Relaxed structures: Pm-3n V3Si(100) on Fddd TiSi2(111)

4 cells of V3Si(100) on 4 of TiSi2(111), with [010] along [1-10]; the film is strained by +1.8% and +1.2% in the plane and −1.2% along its normal. The learned potential PET-MAD placed the film on the substrate, for up to three pairs of terminations. DFT then relaxed up to 6 Å on each side of the interface, with the rest of the substrate held and the rest of the film rigid, and the same atoms of each slab alone.

The interface (84 Si, 32 Ti and 60 V atoms), relaxed in r2SCAN+rVV10:
176
Lattice="4.7565 0 0 0.0416 18.9162 0 0 0 38.4" pbc="T T F"
Si 3.594 3.969 6.701
Si 0.037 8.698 6.701
Si 1.237 13.427 6.701
Si 2.436 18.156 6.701
Si 0.135 2.034 7.279
Si 1.334 6.763 7.279
Si 2.534 11.492 7.279
Si 3.733 16.221 7.279
Ti 1.262 4.309 7.624
Ti 2.461 9.039 7.624
Ti 3.661 13.768 7.624
Ti 0.104 18.497 7.624
Ti 2.436 1.538 8.424
Ti 3.636 6.267 8.424
Ti 0.079 10.996 8.424
Ti 1.278 15.725 8.424
Si 3.681 3.755 9.036
Si 0.124 8.484 9.036
Si 1.324 13.213 9.036
Si 2.523 17.942 9.036
Si 0.089 0.939 9.766
Si 1.288 5.668 9.766
Si 2.488 10.397 9.766
Si 3.687 15.126 9.766
Si 1.218 3.168 10.038
Si 2.418 7.897 10.038
Si 3.617 12.626 10.038
Si 0.06 17.355 10.038
Si 2.374 0.414 11.012
Si 3.574 5.144 11.012
Si 4.773 9.873 11.012
Si 1.216 14.602 11.012
Ti 3.631 2.582 11.322
Ti 0.074 7.311 11.322
Ti 1.274 12.04 11.322
Ti 2.473 16.77 11.322
Ti 1.241 4.511 12.229
Ti 2.441 9.24 12.229
Ti 3.64 13.969 12.229
Ti 0.083 18.698 12.229
Si 1.262 1.989 12.553
Si 2.461 6.718 12.553
Si 3.661 11.447 12.553
Si 0.104 16.176 12.553
Si 3.64 3.903 13.482
Si 0.083 8.632 13.482
Si 1.283 13.361 13.482
Si 2.482 18.09 13.482
Si 3.578 1.402 13.763
Si 0.021 6.131 13.763
Si 1.22 10.86 13.763
Si 2.42 15.589 13.763
Si 1.2 3.315 14.692
Si 2.399 8.044 14.692
Si 3.599 12.773 14.692
Si 0.042 17.502 14.692
Ti 1.22 0.793 15.016
Ti 2.42 5.522 15.016
Ti 3.619 10.251 15.016
Ti 0.062 14.98 15.016
Ti 3.545 2.715 15.95
Ti 1.244 12.194 15.933
Ti 2.428 16.908 15.919
Ti 4.772 7.443 15.955
Si 3.62 0.159 16.185
Si 0.021 4.904 16.248
Si 1.248 9.666 16.222
Si 2.533 14.359 16.223
Si 1.156 2.097 17.225
Si 2.367 6.818 17.162
Si 3.682 11.678 17.171
Si 0.067 16.32 17.171
Si 3.518 9.259 17.363
Si 2.285 4.341 17.541
Si 0.102 13.86 17.509
Si 1.226 18.517 17.513
Si 2.281 15.764 18.145
Si 3.444 1.429 18.194
Si 0.084 6.091 18.409
Si 1.11 11.082 18.359
Ti 1.167 8.51 18.64
Ti 4.6 3.631 18.742
Ti 2.525 13.275 18.729
Ti 3.632 17.873 18.777
Si 3.534 7.826 19.229
Ti 3.458 10.616 19.689
Ti 1.087 0.804 19.762
Ti 2.274 5.614 19.802
Ti 0.509 14.874 19.863
Si 0.664 12.419 20.444
Si 2.997 15.787 20.41
Si 3.45 1.76 20.461
Si 1.042 17.307 20.508
Si 1.392 3.207 20.645
Si 1.044 9.97 20.72
Si 0.778 7.437 20.857
V 3.16 13.455 21.293
V 3.17 8.595 21.403
V 3.368 18.276 21.35
V 3.646 4.106 21.464
V 4.455 11.187 22.539
V 2.216 1.781 22.631
V 4.614 1.85 22.631
V 2.102 11.244 22.568
Si 0.819 13.672 22.613
V 2.02 15.978 22.615
V 4.412 16.019 22.571
Si 0.983 18.419 22.661
Si 1.102 4.164 22.819
V 4.494 6.4 22.765
V 2.15 6.514 22.757
Si 0.907 8.849 22.886
V 3.221 13.613 23.664
V 3.348 18.351 23.703
V 3.422 4.154 23.796
V 3.3 8.867 23.795
V 0.951 0.612 24.941
Si 3.344 1.772 24.945
Si 3.292 11.264 24.905
V 0.905 12.428 24.88
V 0.893 14.802 24.918
Si 3.286 15.973 24.922
V 0.919 17.137 24.907
V 0.959 2.917 24.983
V 0.965 5.345 25.016
Si 3.327 6.514 25.011
V 0.935 7.649 25.009
V 0.924 10.117 24.994
V 3.311 4.117 26.143
V 3.304 8.894 26.117
V 3.305 13.609 26.077
V 3.322 18.327 26.101
V 2.091 1.781 27.262
V 4.494 1.783 27.262
Si 0.919 4.147 27.262
V 2.101 6.51 27.262
V 4.504 6.512 27.262
Si 0.93 8.876 27.262
V 2.111 11.239 27.262
V 4.514 11.241 27.262
Si 0.94 13.605 27.262
V 2.122 15.968 27.262
V 4.525 15.97 27.262
Si 0.95 18.334 27.262
V 3.297 4.146 28.425
V 3.308 8.876 28.425
V 3.318 13.605 28.425
V 3.329 18.334 28.425
V 0.91 0.616 29.531
Si 3.29 1.782 29.541
V 0.911 2.945 29.531
V 0.92 5.345 29.531
Si 3.3 6.511 29.541
V 0.922 7.674 29.531
V 0.931 10.074 29.531
Si 3.311 11.24 29.541
V 0.932 12.403 29.531
V 0.941 14.803 29.531
Si 3.321 15.969 29.541
V 0.943 17.132 29.531
V 3.298 4.149 30.834
V 3.308 8.878 30.834
V 3.319 13.607 30.834
V 3.329 18.336 30.834
V 2.083 1.783 31.745
V 4.497 1.779 31.747
V 2.094 6.512 31.745
V 4.508 6.508 31.747
V 2.104 11.241 31.745
V 4.518 11.237 31.747
V 2.115 15.97 31.745
V 4.529 15.966 31.747
Si 0.919 4.148 31.797
Si 0.93 8.877 31.797
Si 0.94 13.606 31.797
Si 0.951 18.335 31.797

The strained slab of Pm-3n V3Si(100) alone (20 Si and 60 V atoms), relaxed in r2SCAN+rVV10:
80
Lattice="4.7565 0 0 0.0416 18.9162 0 0 0 24" pbc="T T F"
V 3.277 4.15 6.883
V 3.287 8.88 6.883
V 3.297 13.608 6.883
V 3.308 18.338 6.883
Si 0.898 4.15 7.92
Si 0.909 8.879 7.92
Si 0.919 13.608 7.92
Si 0.93 18.337 7.92
V 2.107 1.784 8.02
V 4.436 1.788 8.02
V 2.117 6.513 8.02
V 4.447 6.516 8.02
V 2.127 11.242 8.02
V 4.457 11.246 8.02
V 2.138 15.971 8.02
V 4.468 15.975 8.02
V 3.277 4.15 8.989
V 3.287 8.879 8.989
V 3.298 13.608 8.989
V 3.308 18.337 8.989
V 0.893 0.628 10.23
V 0.893 2.943 10.23
V 0.904 5.357 10.23
V 0.904 7.672 10.23
V 0.914 10.086 10.23
V 0.914 12.402 10.23
V 0.924 14.815 10.23
V 0.924 17.131 10.23
Si 3.271 1.785 10.286
Si 3.282 6.514 10.286
Si 3.292 11.243 10.286
Si 3.303 15.973 10.286
V 3.277 4.15 11.416
V 3.287 8.879 11.416
V 3.298 13.608 11.416
V 3.308 18.337 11.416
V 2.07 1.784 12.55
Si 0.899 4.15 12.55
V 2.081 6.513 12.55
Si 0.909 8.879 12.55
V 2.091 11.242 12.55
Si 0.92 13.608 12.55
V 2.101 15.972 12.55
Si 0.93 18.337 12.55
V 4.473 1.786 12.55
V 4.484 6.516 12.55
V 4.494 11.245 12.55
V 4.504 15.974 12.55
V 3.277 4.15 13.712
V 3.287 8.879 13.712
V 3.298 13.608 13.712
V 3.308 18.337 13.712
V 0.89 0.619 14.819
Si 3.269 1.785 14.829
V 0.891 2.948 14.819
V 0.9 5.348 14.819
Si 3.28 6.514 14.829
V 0.902 7.677 14.819
V 0.91 10.077 14.819
Si 3.29 11.243 14.829
V 0.912 12.406 14.819
V 0.921 14.806 14.819
Si 3.301 15.972 14.829
V 0.922 17.135 14.819
V 3.277 4.152 16.122
V 3.288 8.881 16.122
V 3.298 13.61 16.122
V 3.309 18.339 16.122
V 2.063 1.786 17.033
V 4.477 1.782 17.034
V 2.074 6.515 17.033
V 4.487 6.512 17.034
V 2.084 11.244 17.033
V 4.498 11.241 17.034
V 2.094 15.973 17.033
V 4.508 15.97 17.034
Si 0.899 4.151 17.085
Si 0.909 8.88 17.085
Si 0.92 13.609 17.085
Si 0.93 18.338 17.085

The interface (84 Si, 32 Ti and 60 V atoms), relaxed in r2SCAN+rVV10:
176
Lattice="4.7565 0 0 0.0416 18.9162 0 0 0 40.32" pbc="T T F"
Si 3.594 3.969 7.421
Si 0.037 8.698 7.421
Si 1.237 13.427 7.421
Si 2.436 18.156 7.421
Si 0.135 2.034 7.999
Si 1.334 6.763 7.999
Si 2.534 11.492 7.999
Si 3.733 16.221 7.999
Ti 1.262 4.309 8.344
Ti 2.461 9.039 8.344
Ti 3.661 13.768 8.344
Ti 0.104 18.497 8.344
Ti 2.436 1.538 9.144
Ti 3.636 6.267 9.144
Ti 0.079 10.996 9.144
Ti 1.278 15.725 9.144
Si 3.681 3.755 9.755
Si 0.124 8.484 9.755
Si 1.324 13.213 9.755
Si 2.523 17.942 9.755
Si 0.089 0.939 10.486
Si 1.288 5.668 10.486
Si 2.488 10.397 10.486
Si 3.687 15.126 10.486
Si 1.218 3.168 10.758
Si 2.418 7.897 10.758
Si 3.617 12.626 10.758
Si 0.06 17.355 10.758
Si 2.374 0.414 11.732
Si 3.574 5.144 11.732
Si 4.773 9.873 11.732
Si 1.216 14.602 11.732
Ti 3.631 2.582 12.042
Ti 0.074 7.311 12.042
Ti 1.274 12.04 12.042
Ti 2.473 16.77 12.042
Ti 1.241 4.511 12.949
Ti 2.441 9.24 12.949
Ti 3.64 13.969 12.949
Ti 0.083 18.698 12.949
Si 1.262 1.989 13.273
Si 2.461 6.718 13.273
Si 3.661 11.447 13.273
Si 0.104 16.176 13.273
Si 3.64 3.903 14.202
Si 0.083 8.632 14.202
Si 1.283 13.361 14.202
Si 2.482 18.09 14.202
Si 3.578 1.402 14.483
Si 0.021 6.131 14.483
Si 1.22 10.86 14.483
Si 2.42 15.589 14.483
Si 1.2 3.315 15.412
Si 2.399 8.044 15.412
Si 3.599 12.773 15.412
Si 0.042 17.502 15.412
Ti 1.22 0.793 15.736
Ti 2.42 5.522 15.736
Ti 3.619 10.251 15.736
Ti 0.062 14.98 15.736
Ti 2.448 16.903 16.634
Ti 3.534 2.726 16.668
Ti 4.751 7.438 16.653
Ti 1.26 12.167 16.654
Si 0.023 4.901 16.924
Si 3.631 0.197 16.97
Si 1.279 9.623 16.964
Si 2.473 14.383 16.968
Si 1.194 2.156 17.904
Si 2.376 6.865 17.9
Si 3.668 11.573 17.935
Si 0.125 16.315 17.909
Si 1.244 18.508 18.147
Si 2.315 4.38 18.22
Si 3.587 9.081 18.217
Si 4.78 13.79 18.153
Si 4.656 6.242 18.965
Si 1.248 11 19.011
Si 3.425 1.52 19.064
Si 2.482 15.749 19.069
Ti 4.664 3.698 19.545
Ti 1.277 8.46 19.545
Ti 2.413 13.223 19.495
Ti 3.703 17.935 19.584
Ti 1.021 0.916 20.227
Ti 0.176 15.095 20.259
Ti 3.85 10.328 20.42
Ti 1.936 5.831 20.46
Si 1.372 17.349 20.644
Si 2.196 3.212 20.673
Si 3.883 7.727 20.735
Si 4.718 12.64 20.659
Si 1.625 10.369 21.328
Si 4.049 5.26 21.418
Si 3.284 0.833 21.535
Si 2.666 14.956 21.526
V 0.928 1.975 22.66
V 0.651 13.863 22.73
V 0.553 16.195 22.723
V 0.49 18.588 22.692
V 0.956 4.339 22.766
Si 2.721 7.94 22.827
V 0.282 9.025 22.78
Si 2.864 12.662 22.813
Si 2.938 17.4 22.838
Si 3.3 3.176 22.909
V 0.52 6.782 22.861
V 0.354 11.57 22.923
V 2.809 10.297 23.649
V 3.006 5.557 23.742
V 3.033 0.824 23.931
V 2.97 15.04 23.922
Si 0.648 0.833 25.037
V 1.882 3.201 25.048
V 4.088 7.903 25.008
V 4.106 12.665 25.035
V 1.788 17.378 25.046
V 4.273 3.186 25.115
Si 0.621 5.54 25.073
V 1.696 7.936 25.077
Si 0.528 10.275 25.078
V 1.721 12.652 25.073
Si 0.573 15.033 25.058
V 4.168 17.397 25.064
V 3.005 0.836 26.219
V 2.991 5.562 26.193
V 2.915 10.294 26.166
V 2.947 15.026 26.209
Si 2.949 7.933 27.348
V 0.561 9.091 27.35
V 0.615 2.037 27.359
Si 2.99 3.208 27.371
V 0.613 4.366 27.351
V 0.579 6.768 27.361
V 0.574 11.49 27.357
Si 2.952 12.639 27.358
V 0.579 13.813 27.363
V 0.6 16.227 27.359
Si 2.982 17.386 27.363
V 0.609 18.549 27.356
V 2.948 0.832 28.507
V 2.959 5.561 28.507
V 2.969 10.29 28.507
V 2.979 15.019 28.507
Si 0.569 0.835 29.621
Si 0.58 5.564 29.621
Si 0.59 10.293 29.621
Si 0.601 15.022 29.621
V 1.74 3.198 29.657
V 4.167 3.2 29.656
V 1.751 7.927 29.657
V 4.177 7.929 29.656
V 1.761 12.656 29.657
V 4.187 12.658 29.656
V 1.772 17.386 29.657
V 4.198 17.387 29.656
V 2.949 0.834 30.925
V 2.959 5.563 30.925
V 2.97 10.292 30.925
V 2.98 15.021 30.925
V 0.573 1.986 31.89
V 0.576 4.407 31.88
V 0.583 6.715 31.89
V 0.587 9.136 31.88
V 0.594 11.444 31.89
V 0.597 13.866 31.88
V 0.604 16.173 31.89
V 0.607 18.595 31.88
Si 2.951 3.198 31.954
Si 2.962 7.927 31.954
Si 2.972 12.656 31.954
Si 2.982 17.385 31.954
V 2.946 0.831 33.004
V 2.956 5.56 33.004
V 2.966 10.289 33.004
V 2.977 15.018 33.004

The strained slab of Pm-3n V3Si(100) alone (20 Si and 60 V atoms), relaxed in r2SCAN+rVV10:
80
Lattice="4.7565 0 0 0.0416 18.9162 0 0 0 24" pbc="T T F"
Si 2.928 3.211 6.838
Si 2.948 12.657 6.837
Si 2.959 17.392 6.83
V 0.552 4.497 6.92
Si 2.938 7.934 6.864
V 0.567 11.375 6.92
V 0.549 2.08 7.002
V 0.557 6.634 6.952
V 0.563 9.232 6.953
V 0.571 13.786 7.002
V 0.581 16.311 6.977
V 0.581 18.475 6.976
V 2.922 0.839 7.807
V 2.933 5.569 7.822
V 2.943 10.298 7.822
V 2.955 15.028 7.807
V 1.734 3.197 9.125
V 4.122 3.199 9.125
V 1.748 7.933 9.127
V 4.129 7.935 9.127
V 1.755 12.669 9.125
V 4.142 12.671 9.125
V 1.776 17.391 9.141
V 4.142 17.393 9.141
Si 0.544 0.829 9.175
Si 0.555 5.562 9.208
Si 0.565 10.306 9.207
Si 0.576 15.039 9.175
V 2.923 0.845 10.27
V 2.933 5.583 10.299
V 2.943 10.285 10.299
V 2.954 15.023 10.27
V 0.55 2.034 11.443
Si 2.928 3.205 11.436
Si 2.938 7.934 11.44
Si 2.949 12.663 11.436
V 0.57 13.834 11.442
V 0.581 16.218 11.439
Si 2.959 17.392 11.445
V 0.581 18.566 11.439
V 0.549 4.368 11.452
V 0.56 6.768 11.455
V 0.56 9.101 11.454
V 0.571 11.5 11.452
V 2.922 0.839 12.598
V 2.933 5.568 12.598
V 2.943 10.297 12.598
V 2.954 15.026 12.598
Si 0.543 0.842 13.711
V 1.715 3.206 13.748
V 4.141 3.207 13.747
Si 0.554 5.571 13.711
V 1.725 7.935 13.748
V 4.151 7.936 13.747
Si 0.564 10.3 13.711
V 1.736 12.664 13.748
V 4.162 12.665 13.747
Si 0.575 15.029 13.711
V 1.746 17.393 13.748
V 4.172 17.394 13.747
V 2.923 0.841 15.016
V 2.933 5.57 15.016
V 2.944 10.299 15.016
V 2.954 15.028 15.016
V 0.547 1.993 15.98
Si 2.926 3.205 16.044
V 0.55 4.415 15.97
V 0.557 6.722 15.98
Si 2.936 7.934 16.044
V 0.561 9.144 15.97
V 0.568 11.451 15.98
Si 2.946 12.664 16.044
V 0.571 13.873 15.97
V 0.578 16.18 15.98
Si 2.957 17.393 16.044
V 0.582 18.602 15.97
V 2.92 0.839 17.095
V 2.93 5.567 17.095
V 2.941 10.297 17.095
V 2.951 15.026 17.095
